Relaxed point defects in ZnBeO2 (Pna21)

Each is one defect in a periodic cell, named by the atoms that it adds and removes. Nearby atoms may have rearranged, and its site needn't be the most stable one. Unless it was free, the lattice is the bulk crystal's, which may come from another functional.

One Be vacancy (Be31O64Zn32, charge -1, atomic moments summing to 0.9 μB), loosely relaxed in r2SCAN:
127
Lattice="0 5.9658 -9.564 0 -5.9658 -9.564 -10.0911 5.9658 0" pbc="T T T"
O -9.88 6.524 -17.276
O -7.018 5.045 -17.155
Be -0.367 -0.751 -16.666
Zn -2.976 0.729 -16.735
Zn -5.505 2.25 -16.739
Be -7.933 3.727 -16.719
O -7.831 3.548 -15.085
O -2.796 3.551 -15.09
O -5.309 5.394 -15.086
O -0.278 -0.625 -15.017
O -3.087 0.911 -14.764
O -5.604 2.066 -14.773
O -0.58 2.051 -14.785
O -8.135 6.88 -14.797
Zn -7.138 5.242 -14.38
Be -9.743 6.7 -14.352
Zn -2.091 -0.741 -14.33
Be -4.69 0.749 -14.335
Be -7.211 2.234 -14.336
Be -2.164 2.234 -14.339
Zn -9.636 3.681 -14.317
Zn -4.602 3.716 -14.344
O -4.79 0.578 -12.7
O -7.308 2.409 -12.711
O -2.26 2.41 -12.694
O -9.833 6.532 -12.696
O -4.78 6.538 -12.704
O -1.972 -0.918 -12.362
O -9.529 3.878 -12.362
O -4.484 3.903 -12.376
O -1.975 5.048 -12.433
O -7.008 5.052 -12.399
Be -5.413 -0.739 -11.953
Zn -2.977 0.74 -11.958
Zn -0.44 2.254 -11.96
Be -7.918 3.723 -11.952
Be -5.402 5.223 -11.954
Zn -8.025 6.696 -11.97
Zn -0.453 -3.776 -11.904
Be -2.893 -2.238 -11.945
Be -0.353 -0.76 -11.941
Zn -8.057 0.73 -11.92
Zn -5.508 2.253 -11.947
Be -2.865 3.739 -11.944
O -0.292 5.24 -10.423
O -2.864 -2.372 -10.307
O -5.293 -0.552 -10.319
O -0.244 -0.569 -10.309
O -7.794 3.574 -10.315
O -2.739 3.596 -10.305
O -5.302 5.41 -10.316
O -7.82 9.505 -10.327
O -0.699 -3.693 -10.017
O -7.855 0.937 -10.04
O -3.059 0.928 -9.986
O -5.514 2.128 -9.975
O -0.541 2.066 -9.985
O -8.122 6.879 -9.993
O -3.092 6.896 -9.983
O -5.606 8.035 -9.987
Be -2.215 -3.682 -9.551
Zn -4.644 -2.226 -9.552
Zn -7.128 -0.754 -9.574
Zn -2.055 -0.738 -9.582
Be -4.67 0.766 -9.556
Be -7.14 2.267 -9.562
Be -2.145 2.263 -9.559
Zn -9.604 3.693 -9.576
Zn -4.524 3.775 -9.562
Zn -7.103 5.239 -9.571
Be -9.733 6.711 -9.562
Be -4.684 6.717 -9.558
Be -7.216 8.199 -9.565
Zn -1.951 5.327 -9.538
Zn -9.622 9.713 -9.545
O -2.322 -3.548 -7.91
O -4.789 0.568 -7.919
O -7.288 2.435 -7.923
O -2.265 2.418 -7.915
O -9.835 6.538 -7.922
O -4.792 6.542 -7.918
O -7.314 8.376 -7.924
O -4.509 -2.059 -7.587
O -1.974 -0.92 -7.599
O -9.529 3.901 -7.595
O -4.485 3.91 -7.583
O -1.977 5.048 -7.571
O -7.009 5.061 -7.6
O -9.537 9.855 -7.572
Zn -0.476 -3.724 -7.255
Zn -8.061 0.751 -7.281
Be -2.901 -2.239 -7.161
Be -0.357 -0.751 -7.18
Be -5.42 -0.741 -7.159
Zn -2.975 0.738 -7.192
Zn -5.492 2.249 -7.184
Zn -0.454 2.247 -7.181
Be -7.92 3.732 -7.17
Be -2.879 3.735 -7.157
Be -5.405 5.227 -7.162
Zn -8.027 6.702 -7.185
O -0.259 -0.579 -5.545
O -2.791 3.549 -5.517
O -7.815 3.553 -5.538
O -5.31 5.4 -5.526
O -3.084 0.915 -5.218
O -5.602 2.061 -5.214
O -0.566 2.053 -5.212
O -8.129 6.88 -5.217
Zn -9.648 3.682 -4.852
Zn -2.074 -0.738 -4.819
Be -4.688 0.745 -4.777
Be -7.216 2.222 -4.795
Be -2.169 2.233 -4.768
Zn -4.608 3.717 -4.799
Zn -7.125 5.23 -4.791
Be -9.737 6.703 -4.788
O -7.298 2.394 -3.151
O -9.829 6.525 -3.161
O -2.267 2.407 -3.133
O -9.512 3.871 -2.895
O -4.497 3.903 -2.833
O -7.012 5.041 -2.832
Be -0.351 -0.789 -2.431
Zn -2.966 0.723 -2.388
Zn -5.494 2.246 -2.401
Be -7.925 3.717 -2.41

One interstitial O atom (Be32O65Zn32, charge -2), loosely relaxed in r2SCAN:
129
Lattice="0 5.9658 -9.564 0 -5.9658 -9.564 -10.0911 5.9658 0" pbc="T T T"
O -6.748 4.509 -17.508
O -9.914 6.55 -17.515
O -4.358 3.784 -17.146
Zn -5.55 2.299 -16.821
Be -7.85 3.63 -16.831
Be -0.374 -0.755 -16.726
Zn -2.994 0.733 -16.747
O -7.763 3.577 -15.155
O -0.266 -0.546 -15.095
O -2.712 3.522 -15.084
O -5.016 5.319 -14.981
O -3.076 0.911 -14.767
O -5.603 2.036 -14.809
O -0.583 2.083 -14.748
Zn -7.008 5.388 -14.568
O -8.278 7.015 -14.527
Be -4.694 0.741 -14.366
Be -7.189 2.259 -14.379
Zn -4.546 3.627 -14.364
Zn -9.554 3.764 -14.411
Zn -2.06 -0.737 -14.347
Be -2.156 2.236 -14.324
Be -9.789 6.745 -14.263
O -4.793 0.581 -12.731
O -7.309 2.437 -12.744
O -2.273 2.419 -12.691
O -4.733 6.539 -12.637
O -9.942 6.551 -12.639
O -6.987 5.071 -12.482
O -1.987 -0.929 -12.376
O -9.528 3.944 -12.428
O -4.482 3.88 -12.362
O -1.965 5.045 -12.374
Zn -8.042 6.696 -12.083
Zn -0.427 -3.665 -11.982
Be -5.391 -0.739 -11.958
Zn -2.979 0.734 -11.991
Zn -8.022 0.765 -11.993
Zn -5.507 2.251 -11.975
Be -7.907 3.783 -12.017
Be -5.4 5.215 -11.971
Be -2.9 -2.233 -11.922
Be -0.394 -0.744 -11.926
Zn -0.467 2.287 -11.93
Be -2.897 3.729 -11.933
O -5.287 -0.549 -10.364
O -7.838 3.587 -10.39
O -2.815 -2.416 -10.294
O -0.301 -0.595 -10.293
O -2.789 3.558 -10.292
O -5.305 5.371 -10.309
O -0.271 5.398 -10.316
O -7.861 9.494 -10.331
O -3.044 0.934 -10.051
O -8.166 6.843 -10.078
O -0.558 -3.879 -10.016
O -8.147 0.932 -10.018
O -5.614 2.06 -10.021
O -0.559 2.077 -9.974
O -3.079 6.88 -9.98
O -5.621 8.02 -9.986
Be -2.175 -3.72 -9.557
Zn -7.123 -0.707 -9.608
Be -4.648 0.741 -9.598
Be -9.754 0.762 -9.595
Be -7.223 2.281 -9.596
Zn -9.615 3.722 -9.566
Zn -7.125 5.244 -9.597
Zn -2.081 5.228 -9.564
Be -9.746 6.697 -9.577
Be -4.702 6.704 -9.558
Be -7.249 8.152 -9.586
Zn -9.628 9.693 -9.561
Zn -4.666 -2.203 -9.487
Zn -2.121 -0.742 -9.538
Be -2.164 2.236 -9.549
Zn -4.616 3.693 -9.533
O -4.63 0.518 -8.034
O -7.384 2.563 -8.041
O -2.214 -3.596 -7.924
O -2.253 2.399 -7.91
O -9.869 6.527 -7.93
O -4.782 6.512 -7.925
O -7.402 8.169 -7.948
O -1.946 -0.942 -7.578
O -4.522 3.831 -7.564
O -9.549 3.92 -7.588
O -1.98 5.033 -7.599
O -7.002 5.07 -7.616
O -9.524 9.875 -7.602
Be -2.853 -2.281 -7.156
Be -0.379 -0.742 -7.161
Be -5.577 -0.583 -7.178
Zn -8.248 0.935 -7.164
Zn -0.441 2.252 -7.187
Be -2.9 3.7 -7.164
Be -7.912 3.773 -7.197
Be -5.402 5.199 -7.175
Zn -0.47 -3.676 -7.139
Zn -2.97 0.708 -7.136
Zn -5.613 2.106 -7.133
Zn -8.087 6.608 -7.127
O -6.614 0.481 -6.647
O -0.254 -0.56 -5.518
O -7.799 3.575 -5.545
O -2.749 3.564 -5.529
O -5.292 5.386 -5.538
O -2.997 0.955 -5.175
O -0.515 2.1 -5.202
O -8.129 6.879 -5.178
O -5.534 2.107 -5.045
Zn -2.091 -0.752 -4.794
Be -2.125 2.265 -4.762
Zn -9.609 3.71 -4.801
Zn -4.56 3.727 -4.787
Zn -7.092 5.231 -4.784
Be -9.735 6.724 -4.763
Be -4.618 0.735 -4.716
Be -7.197 2.249 -4.727
O -2.244 2.433 -3.122
O -7.293 2.46 -3.09
O -9.85 6.555 -3.129
O -9.54 3.917 -2.83
O -4.478 3.918 -2.812
O -7.018 5.075 -2.814
Be -0.365 -0.739 -2.39
Zn -2.934 0.752 -2.383
Zn -5.481 2.257 -2.396
Be -7.93 3.737 -2.368

One interstitial O atom (Be32O65Zn32, charge -1, atomic moments summing to 0.9 μB), loosely relaxed in r2SCAN:
129
Lattice="0 5.9658 -9.564 0 -5.9658 -9.564 -10.0911 5.9658 0" pbc="T T T"
O -6.794 4.536 -17.489
O -9.93 6.566 -17.504
O -4.415 3.844 -17.138
Zn -5.526 2.252 -16.792
Be -7.905 3.619 -16.794
Be -0.373 -0.746 -16.725
Zn -2.987 0.729 -16.744
O -0.262 -0.543 -15.092
O -2.731 3.533 -15.089
O -7.783 3.561 -15.146
O -5.05 5.312 -15.003
O -3.074 0.914 -14.768
O -5.6 2.033 -14.801
O -0.577 2.088 -14.759
O -8.245 7.017 -14.599
Zn -7.031 5.329 -14.534
Zn -2.07 -0.742 -14.355
Be -4.687 0.729 -14.357
Be -7.192 2.254 -14.364
Zn -9.573 3.765 -14.383
Be -2.157 2.24 -14.328
Zn -4.543 3.621 -14.322
Be -9.779 6.746 -14.275
O -4.788 0.577 -12.721
O -7.3 2.434 -12.728
O -2.27 2.424 -12.695
O -9.906 6.558 -12.656
O -4.75 6.554 -12.663
O -6.991 5.078 -12.474
O -1.979 -0.921 -12.383
O -9.525 3.936 -12.407
O -4.484 3.885 -12.352
O -1.964 5.048 -12.377
Zn -0.436 -3.669 -11.974
Be -5.39 -0.744 -11.963
Zn -2.972 0.739 -11.988
Zn -8.027 0.774 -11.982
Zn -5.502 2.244 -11.957
Be -7.906 3.776 -12.004
Be -5.399 5.223 -11.97
Zn -8.033 6.703 -12.05
Be -2.895 -2.229 -11.944
Be -0.381 -0.736 -11.936
Zn -0.464 2.284 -11.938
Be -2.889 3.732 -11.929
O -5.278 -0.561 -10.351
O -7.822 3.586 -10.367
O -2.813 -2.407 -10.307
O -0.286 -0.581 -10.301
O -2.782 3.563 -10.293
O -5.306 5.383 -10.315
O -0.264 5.407 -10.314
O -7.845 9.501 -10.327
O -8.15 6.856 -10.058
O -0.562 -3.871 -10.008
O -8.147 0.944 -9.998
O -3.046 0.932 -10.038
O -5.606 2.056 -9.994
O -0.55 2.082 -9.979
O -3.078 6.884 -9.992
O -5.611 8.028 -9.976
Be -2.18 -3.716 -9.566
Zn -7.126 -0.691 -9.648
Zn -2.098 -0.737 -9.555
Be -4.64 0.736 -9.583
Be -9.759 0.769 -9.576
Be -2.157 2.241 -9.556
Be -7.217 2.276 -9.578
Zn -9.618 3.731 -9.574
Zn -7.115 5.249 -9.586
Zn -2.074 5.235 -9.562
Be -9.739 6.708 -9.574
Be -4.691 6.703 -9.559
Be -7.24 8.164 -9.58
Zn -9.627 9.701 -9.567
Zn -4.631 -2.22 -9.521
Zn -4.603 3.704 -9.539
O -4.623 0.524 -7.993
O -7.348 2.543 -7.989
O -2.272 -3.57 -7.932
O -2.246 2.41 -7.919
O -9.856 6.536 -7.929
O -4.778 6.508 -7.925
O -7.373 8.207 -7.94
O -1.948 -0.935 -7.588
O -4.518 3.835 -7.572
O -9.54 3.922 -7.592
O -1.981 5.035 -7.592
O -7.004 5.078 -7.611
O -9.525 9.877 -7.6
Zn -0.525 -3.649 -7.158
Be -2.874 -2.252 -7.155
Be -0.372 -0.736 -7.165
Zn -5.592 2.064 -7.193
Zn -0.442 2.259 -7.18
Be -2.902 3.703 -7.164
Be -7.906 3.791 -7.183
Be -5.4 5.19 -7.169
Be -5.379 -0.717 -7.148
Zn -2.924 0.736 -7.137
Zn -8.317 1.077 -7.075
Zn -8.072 6.63 -7.131
O -6.745 0.199 -6.805
O -0.255 -0.552 -5.523
O -7.806 3.592 -5.534
O -2.768 3.556 -5.526
O -5.293 5.372 -5.53
O -3.014 0.95 -5.178
O -5.6 2.027 -5.176
O -0.521 2.105 -5.202
O -8.126 6.885 -5.181
Zn -2.082 -0.746 -4.79
Be -2.13 2.261 -4.763
Zn -9.624 3.727 -4.795
Zn -4.595 3.672 -4.824
Zn -7.094 5.246 -4.774
Be -9.734 6.731 -4.764
Be -4.621 0.717 -4.736
Be -7.215 2.269 -4.729
O -2.249 2.431 -3.127
O -7.276 2.455 -3.105
O -9.846 6.558 -3.129
O -9.533 3.917 -2.826
O -4.487 3.903 -2.845
O -7.018 5.078 -2.805
Be -0.362 -0.734 -2.387
Zn -2.943 0.751 -2.395
Zn -5.476 2.257 -2.378
Be -7.925 3.738 -2.372
